Relaxed structures: BaCaCoN2

The amount of S in BaCaCoN2 was varied, by putting it in place of one N atom (5-fold site) in cells of 30, 20 and 10 atoms. In each cell the atoms and the lattice relaxed.

S substituting for N (5-fold site) in BaCaCoN2 (C2/m), 8.33% S, spin-polarized, relaxed in PBEsol:
30
Lattice="-5.4015 0 6.2381 6.7015 0 6.2167 -6.0515 7.4759 0.0107" pbc="T T T"
N -0.834 2.49 1.157
N -3.439 4.953 1.371
Ba -0.951 0 2.325
Ba 1.664 2.756 3.871
Ba -4.388 4.72 3.882
S 1.428 0 4.698
N -2.081 0 4.948
N -1.904 4.947 4.86
N -4.547 2.398 5.147
Ca 4.065 0 5.231
Ca -2.144 2.447 5.286
Ca -8.196 5.029 5.297
Co -6.291 2.45 5.587
Co -0.24 5.026 5.576
Co -0.452 0 5.665
Co 1.553 0 6.927
Co -4.497 2.477 6.937
Co 1.554 4.999 6.926
Ca 3.461 2.486 7.182
Ca -2.59 4.99 7.193
Ca -2.708 0 7.359
N -0.163 0 7.395
N -0.184 4.986 7.385
N 3.246 0 7.526
N -2.789 2.523 7.598
Ba -0.306 2.498 8.478
Ba -6.357 4.978 8.489
Ba 2.223 0 10.17
N -1.254 2.529 11.088
N -3.897 5.078 11.374

S substituting for N (5-fold site) in BaCaCoN2 (C2/m), 12.5% S, spin-polarized, relaxed in PBEsol:
20
Lattice="6.0636 -2.5063 0.0037 0.6771 2.5304 6.214 -6.0831 -7.5667 -0.0205" pbc="T T T"
Co 0.903 -2.519 0.62
Co 0.889 -7.534 0.791
Ca 2.723 -5.022 0.934
N -0.819 -2.523 1.05
Ca -3.271 -7.562 1.119
N 2.597 -2.533 1.238
N -0.851 -7.541 1.272
N -3.447 -5.006 1.406
Ba 5.145 -2.542 2.249
Ba -0.995 -4.992 2.271
Ba 1.623 -2.781 3.802
Ba -4.382 -4.789 3.928
S 1.497 -0.024 4.575
N 4.03 -2.562 4.836
N -1.895 -4.99 4.93
N 1.505 -4.997 5.227
Ca 4.1 0.051 5.215
Ca -2.136 -2.533 5.314
Co -0.399 -0.013 5.528
Co -0.241 -5.014 5.668

S substituting for N (5-fold site) in BaCaCoN2 (C2/m), 25% S, spin-polarized, relaxed in PBEsol:
10
Lattice="0 -5.0064 0 6.277 2.5032 -0.3132 0.3635 2.5032 6.4511" pbc="T T T"
Co 0.977 -2.503 0.666
Ca 2.715 0 0.822
N 5.616 0 1.026
N 2.732 -2.503 1.181
Ba 5.162 2.503 2.202
Ba 1.669 -2.503 3.658
S 1.05 0 4.996
N 3.898 2.503 5.001
Ca 3.878 0 5.356
Co 5.504 2.503 5.782
